Relaxed structures: R3m InSe(0001) on Imma MgB7(001)

9 cells of InSe(0001) on 2 of MgB7(001), with [11-20] along [100]; the film is strained by −0.3% and −1.3% in the plane and +0.7% along its normal. The learned potential PET-MAD placed the film on the substrate, for up to three pairs of terminations. DFT then relaxed up to 6 Å on each side of the interface, with the rest of the substrate held and the rest of the film rigid, and the same atoms of each slab alone.

The interface (224 B, 54 In, 32 Mg and 54 Se atoms), relaxed in r2SCAN+rVV10:
364
Lattice="-11.909 0 0 -5.9545 -10.416 0 0 0 53.76" pbc="T T F"
Mg -13.64 -7.812 6.611
Mg -7.685 -7.812 6.611
B -14.888 -9.621 7.215
B -8.933 -9.621 7.215
B -14.891 -6.004 7.212
B -8.936 -6.004 7.212
B -14.052 -4.56 7.38
B -9.781 -4.576 7.381
B -8.098 -4.56 7.38
B -3.826 -4.576 7.381
B -8.096 -0.651 7.38
B -2.141 -0.651 7.38
B -9.777 -0.634 7.379
B -3.823 -0.634 7.379
Mg -11.844 -2.628 7.471
Mg -5.889 -2.628 7.471
B -11.89 -8.644 7.843
B -5.936 -8.644 7.843
B -11.891 -6.979 7.843
B -5.936 -6.979 7.843
B -16.405 -9.562 8.125
B -13.357 -9.596 8.145
B -10.451 -9.562 8.125
B -7.403 -9.596 8.145
B -10.453 -6.063 8.129
B -4.499 -6.063 8.129
B -13.36 -6.029 8.148
B -7.406 -6.029 8.148
B -8.942 -3.456 8.453
B -2.988 -3.456 8.453
B -8.939 -1.752 8.453
B -2.985 -1.752 8.453
B -14.892 -8.667 8.739
B -8.937 -8.667 8.739
B -14.892 -6.959 8.739
B -8.937 -6.959 8.739
B -13.377 -4.391 8.965
B -10.446 -4.408 8.965
B -7.423 -4.391 8.965
B -4.492 -4.408 8.965
B -10.446 -0.803 8.961
B -7.423 -0.818 8.965
B -4.492 -0.803 8.961
B -1.469 -0.818 8.965
B -11.911 -3.687 9.537
B -5.957 -3.687 9.537
B -11.911 -1.525 9.531
B -5.957 -1.525 9.531
B -15.817 -9.736 9.868
B -13.959 -9.739 9.873
B -9.862 -9.736 9.868
B -8.004 -9.739 9.873
B -13.96 -5.886 9.874
B -9.86 -5.891 9.87
B -8.005 -5.886 9.874
B -3.905 -5.891 9.87
Mg -11.856 -7.814 9.989
Mg -5.902 -7.814 9.989
B -8.933 -4.376 10.014
B -2.979 -4.376 10.014
B -8.932 -0.834 10.014
B -2.978 -0.834 10.014
Mg -10.41 -2.603 10.617
Mg -7.452 -2.603 10.624
Mg -4.455 -2.603 10.617
Mg -1.498 -2.603 10.624
B -11.908 -4.344 11.206
B -5.954 -4.344 11.206
B -11.909 -0.865 11.203
B -5.955 -0.865 11.203
B -16.924 -9.755 11.305
B -12.85 -9.754 11.303
B -10.97 -9.755 11.305
B -6.895 -9.754 11.303
B -12.849 -5.871 11.302
B -10.969 -5.87 11.305
B -6.895 -5.871 11.302
B -5.015 -5.87 11.305
Mg -14.886 -7.812 11.529
Mg -8.932 -7.812 11.529
B -8.932 -3.732 11.692
B -2.977 -3.732 11.692
B -8.932 -1.476 11.692
B -2.977 -1.476 11.692
B -13.38 -4.394 12.265
B -10.438 -4.394 12.265
B -7.426 -4.394 12.265
B -4.483 -4.394 12.265
B -10.438 -0.815 12.265
B -7.426 -0.815 12.265
B -4.483 -0.815 12.265
B -1.471 -0.815 12.265
B -11.909 -8.683 12.428
B -5.955 -8.683 12.428
B -11.909 -6.941 12.428
B -5.955 -6.941 12.428
B -11.909 -3.475 12.824
B -5.955 -3.475 12.824
B -11.909 -1.733 12.824
B -5.954 -1.733 12.824
B -16.392 -9.601 12.988
B -13.38 -9.601 12.988
B -10.438 -9.601 12.988
B -7.426 -9.601 12.988
B -13.38 -6.022 12.988
B -10.438 -6.022 12.988
B -7.426 -6.022 12.988
B -4.483 -6.022 12.988
B -14.886 -8.94 13.56
B -8.932 -8.94 13.56
B -14.886 -6.684 13.56
B -8.932 -6.684 13.56
Mg -8.932 -2.604 13.723
Mg -2.977 -2.604 13.723
B -12.836 -4.542 13.948
B -10.982 -4.542 13.948
B -6.881 -4.542 13.948
B -5.027 -4.542 13.948
B -10.982 -0.666 13.948
B -6.881 -0.666 13.948
B -5.027 -0.666 13.948
B -0.927 -0.666 13.948
B -11.909 -9.555 14.053
B -5.955 -9.555 14.053
B -11.909 -6.069 14.053
B -5.954 -6.069 14.053
Mg -13.398 -7.812 14.649
Mg -10.42 -7.812 14.649
Mg -7.443 -7.812 14.649
Mg -4.466 -7.812 14.649
B -14.886 -9.555 15.245
B -8.932 -9.555 15.245
B -14.886 -6.069 15.245
B -8.932 -6.069 15.245
B -13.959 -4.542 15.35
B -9.859 -4.542 15.35
B -8.005 -4.542 15.35
B -3.904 -4.542 15.35
B -9.859 -0.666 15.35
B -8.005 -0.666 15.35
B -3.904 -0.666 15.35
B -2.05 -0.666 15.35
Mg -11.909 -2.604 15.576
Mg -5.954 -2.604 15.576
B -11.909 -8.94 15.739
B -5.955 -8.94 15.739
B -11.909 -6.684 15.739
B -5.955 -6.684 15.739
B -16.357 -9.601 16.311
B -13.415 -9.601 16.311
B -10.403 -9.601 16.311
B -7.461 -9.601 16.311
B -13.415 -6.022 16.311
B -10.403 -6.022 16.311
B -7.461 -6.022 16.311
B -4.448 -6.022 16.311
B -8.932 -3.475 16.474
B -2.977 -3.475 16.474
B -8.932 -1.733 16.474
B -2.977 -1.733 16.474
B -14.886 -8.683 16.87
B -8.932 -8.683 16.87
B -14.886 -6.941 16.87
B -8.932 -6.941 16.87
B -13.415 -4.394 17.034
B -10.403 -4.394 17.034
B -7.461 -4.394 17.034
B -4.448 -4.394 17.034
B -10.403 -0.815 17.034
B -7.461 -0.815 17.034
B -4.448 -0.815 17.034
B -1.506 -0.815 17.034
B -11.909 -3.732 17.606
B -5.955 -3.732 17.606
B -11.909 -1.476 17.606
B -5.955 -1.476 17.606
Mg -11.887 -7.804 17.8
Mg -5.934 -7.821 17.8
B -15.821 -9.771 17.99
B -13.955 -9.766 17.99
B -9.865 -9.771 17.989
B -8 -9.766 17.992
B -13.954 -5.858 17.991
B -9.866 -5.853 17.99
B -8.001 -5.858 17.99
B -3.91 -5.853 17.989
B -8.93 -4.335 18.099
B -2.974 -4.336 18.101
B -8.93 -0.873 18.099
B -2.974 -0.873 18.102
Mg -13.373 -2.604 18.749
Mg -10.421 -2.604 18.711
Mg -7.424 -2.604 18.737
Mg -4.461 -2.604 18.706
Mg -14.861 -7.805 19.308
Mg -8.907 -7.819 19.311
B -11.905 -4.372 19.293
B -5.95 -4.373 19.288
B -11.905 -0.837 19.293
B -5.951 -0.837 19.288
B -16.935 -9.738 19.407
B -12.831 -9.741 19.405
B -10.98 -9.737 19.404
B -6.88 -9.742 19.413
B -12.834 -5.884 19.412
B -10.98 -5.887 19.406
B -6.876 -5.884 19.405
B -5.026 -5.889 19.403
B -8.927 -3.717 19.806
B -2.971 -3.719 19.815
B -8.927 -1.492 19.805
B -2.971 -1.49 19.816
B -10.397 -4.431 20.348
B -4.443 -4.434 20.349
B -10.397 -0.778 20.349
B -13.412 -4.423 20.373
B -7.463 -4.419 20.364
B -7.464 -0.79 20.363
B -4.443 -0.775 20.351
B -1.503 -0.787 20.374
B -5.935 -8.656 20.48
B -11.89 -8.646 20.469
B -11.889 -6.97 20.479
B -5.935 -6.98 20.469
B -11.904 -3.494 20.896
B -5.956 -3.493 20.883
B -11.903 -1.716 20.896
B -5.957 -1.717 20.883
B -16.313 -9.533 21.113
B -13.391 -9.517 21.144
B -10.36 -9.523 21.122
B -10.358 -6.092 21.111
B -7.435 -6.109 21.145
B -4.404 -6.102 21.119
B -7.432 -9.514 21.156
B -13.386 -6.113 21.152
B -14.841 -8.641 21.413
B -8.886 -8.636 21.432
B -14.838 -6.988 21.429
B -8.886 -6.985 21.415
B -12.632 -4.717 21.857
B -6.7 -4.701 21.856
Mg -9.62 -2.605 21.907
Mg -3.718 -2.606 21.888
B -6.703 -0.51 21.858
B -0.721 -0.494 21.857
B -11.864 -9.504 22.021
B -5.907 -6.122 22.022
B -11.005 -4.628 22
B -5.079 -4.631 21.989
B -11.004 -0.584 22.003
B -5.083 -0.578 21.99
B -5.9 -9.484 22.076
B -11.855 -6.142 22.075
Mg -16.33 -7.87 23.008
Mg -10.388 -7.747 23.008
Se -7.842 -2.614 24.997
Se -7.894 -9.566 25.112
Se -13.851 -6.071 25.082
Se -11.85 -2.615 25.08
Se -3.866 -2.62 25.068
Se -15.78 -9.536 25.194
Se -11.813 -9.484 25.177
Se -5.851 -6.162 25.161
Se -9.823 -6.12 25.209
In -11.876 -4.905 26.395
In -7.802 -4.872 26.417
In -3.889 -4.907 26.432
In -9.832 -1.524 26.377
In -1.908 -1.453 26.425
In -5.863 -1.444 26.375
In -9.802 -8.429 26.537
In -5.928 -8.447 26.474
In -13.802 -8.321 26.462
In -13.821 -8.406 29.231
In -5.887 -8.418 29.239
In -11.842 -4.946 29.199
In -7.869 -4.936 29.215
In -3.893 -4.938 29.214
In -9.849 -1.479 29.198
In -5.879 -1.488 29.191
In -1.917 -1.473 29.212
In -9.85 -8.416 29.273
Se -15.806 -9.582 30.503
Se -11.836 -9.582 30.503
Se -7.867 -9.582 30.503
Se -13.821 -6.11 30.503
Se -9.852 -6.11 30.503
Se -5.882 -6.11 30.503
Se -11.836 -2.638 30.503
Se -7.867 -2.638 30.503
Se -3.897 -2.638 30.503
Se -15.807 -7.266 33.631
Se -11.837 -7.266 33.631
Se -7.867 -7.266 33.631
Se -13.822 -3.794 33.631
Se -9.852 -3.794 33.631
Se -5.883 -3.794 33.631
Se -11.837 -0.322 33.631
Se -7.867 -0.322 33.631
Se -3.898 -0.322 33.631
In -15.807 -9.572 34.919
In -11.837 -9.572 34.919
In -7.868 -9.572 34.919
In -13.822 -6.1 34.919
In -9.852 -6.1 34.919
In -5.883 -6.1 34.919
In -11.837 -2.628 34.919
In -7.868 -2.628 34.919
In -3.898 -2.628 34.919
In -15.806 -9.575 37.706
In -11.836 -9.575 37.706
In -7.866 -9.575 37.706
In -13.821 -6.103 37.706
In -9.851 -6.103 37.706
In -5.882 -6.103 37.706
In -11.836 -2.631 37.706
In -7.866 -2.631 37.706
In -3.897 -2.631 37.706
Se -15.806 -7.267 38.993
Se -11.836 -7.267 38.993
Se -7.867 -7.267 38.993
Se -13.821 -3.795 38.993
Se -9.852 -3.795 38.993
Se -5.882 -3.795 38.993
Se -11.836 -0.323 38.993
Se -7.867 -0.323 38.993
Se -3.897 -0.323 38.993
Se -13.822 -8.423 42.121
Se -9.852 -8.423 42.121
Se -5.883 -8.423 42.121
Se -11.837 -4.951 42.121
Se -7.867 -4.951 42.121
Se -3.898 -4.951 42.121
Se -9.852 -1.479 42.121
Se -5.883 -1.479 42.121
Se -1.913 -1.479 42.121
In -15.807 -7.258 43.409
In -11.837 -7.258 43.409
In -7.868 -7.258 43.409
In -13.822 -3.786 43.409
In -9.852 -3.786 43.409
In -5.883 -3.786 43.409
In -11.837 -0.314 43.409
In -7.868 -0.314 43.409
In -3.898 -0.314 43.409
In -15.799 -7.263 46.197
In -11.83 -7.263 46.197
In -7.86 -7.263 46.197
In -13.815 -3.791 46.197
In -9.845 -3.791 46.197
In -5.875 -3.791 46.197
In -11.83 -0.319 46.197
In -7.86 -0.319 46.197
In -3.89 -0.319 46.197
Se -13.815 -8.426 47.488
Se -9.845 -8.426 47.488
Se -5.876 -8.426 47.488
Se -11.83 -4.954 47.488
Se -7.861 -4.954 47.488
Se -3.891 -4.954 47.488
Se -9.845 -1.482 47.488
Se -5.876 -1.482 47.488
Se -1.906 -1.482 47.488

The strained slab of R3m InSe(0001) alone (54 In and 54 Se atoms), relaxed in r2SCAN+rVV10:
108
Lattice="-11.909 0 0 -5.9545 -10.416 0 0 0 35.84" pbc="T T F"
Se -15.843 -9.573 6.746
Se -11.872 -9.573 6.746
Se -7.904 -9.573 6.746
Se -13.859 -6.101 6.747
Se -9.888 -6.1 6.746
Se -5.919 -6.101 6.745
Se -11.873 -2.629 6.745
Se -7.903 -2.629 6.746
Se -3.934 -2.629 6.746
In -13.858 -8.408 8.036
In -9.889 -8.407 8.036
In -5.918 -8.408 8.036
In -11.873 -4.936 8.036
In -7.902 -4.935 8.036
In -3.934 -4.936 8.035
In -9.888 -1.464 8.036
In -5.918 -1.464 8.036
In -1.948 -1.464 8.035
In -13.867 -8.402 10.825
In -9.898 -8.401 10.826
In -5.928 -8.401 10.825
In -11.882 -4.93 10.825
In -7.912 -4.929 10.825
In -3.943 -4.929 10.825
In -9.897 -1.457 10.825
In -5.928 -1.456 10.825
In -1.958 -1.457 10.825
Se -15.852 -9.567 12.111
Se -11.882 -9.567 12.111
Se -7.912 -9.567 12.111
Se -13.867 -6.095 12.111
Se -9.897 -6.095 12.111
Se -5.928 -6.095 12.111
Se -11.882 -2.623 12.111
Se -7.912 -2.623 12.111
Se -3.943 -2.623 12.111
Se -15.852 -7.252 15.239
Se -11.883 -7.252 15.239
Se -7.913 -7.252 15.239
Se -13.868 -3.78 15.239
Se -9.898 -3.78 15.239
Se -5.928 -3.78 15.239
Se -11.883 -0.308 15.239
Se -7.913 -0.308 15.239
Se -3.943 -0.308 15.239
In -15.853 -9.558 16.527
In -11.883 -9.558 16.527
In -7.913 -9.558 16.527
In -13.868 -6.086 16.527
In -9.898 -6.086 16.527
In -5.929 -6.086 16.527
In -11.883 -2.614 16.527
In -7.913 -2.614 16.527
In -3.944 -2.614 16.527
In -15.851 -9.561 19.313
In -11.882 -9.561 19.313
In -7.912 -9.561 19.313
In -13.867 -6.089 19.313
In -9.897 -6.089 19.313
In -5.927 -6.089 19.313
In -11.882 -2.617 19.313
In -7.912 -2.617 19.313
In -3.942 -2.617 19.313
Se -15.852 -7.253 20.6
Se -11.882 -7.253 20.6
Se -7.912 -7.253 20.6
Se -13.867 -3.781 20.6
Se -9.897 -3.781 20.6
Se -5.928 -3.781 20.6
Se -11.882 -0.309 20.6
Se -7.912 -0.309 20.6
Se -3.943 -0.309 20.6
Se -13.868 -8.409 23.728
Se -9.898 -8.409 23.728
Se -5.928 -8.409 23.728
Se -11.883 -4.937 23.728
Se -7.913 -4.937 23.728
Se -3.943 -4.937 23.728
Se -9.898 -1.465 23.728
Se -5.928 -1.465 23.728
Se -1.959 -1.465 23.728
In -15.853 -7.244 25.016
In -11.883 -7.244 25.016
In -7.913 -7.244 25.016
In -13.868 -3.772 25.016
In -9.898 -3.772 25.016
In -5.929 -3.772 25.016
In -11.883 -0.299 25.016
In -7.913 -0.299 25.016
In -3.944 -0.299 25.016
In -15.845 -7.249 27.804
In -11.875 -7.249 27.804
In -7.906 -7.249 27.804
In -13.86 -3.777 27.804
In -9.891 -3.777 27.804
In -5.921 -3.777 27.804
In -11.875 -0.305 27.804
In -7.906 -0.305 27.804
In -3.936 -0.305 27.804
Se -13.861 -8.412 29.095
Se -9.891 -8.412 29.095
Se -5.921 -8.412 29.095
Se -11.876 -4.94 29.095
Se -7.906 -4.94 29.095
Se -3.937 -4.94 29.095
Se -9.891 -1.468 29.095
Se -5.921 -1.468 29.095
Se -1.952 -1.468 29.095
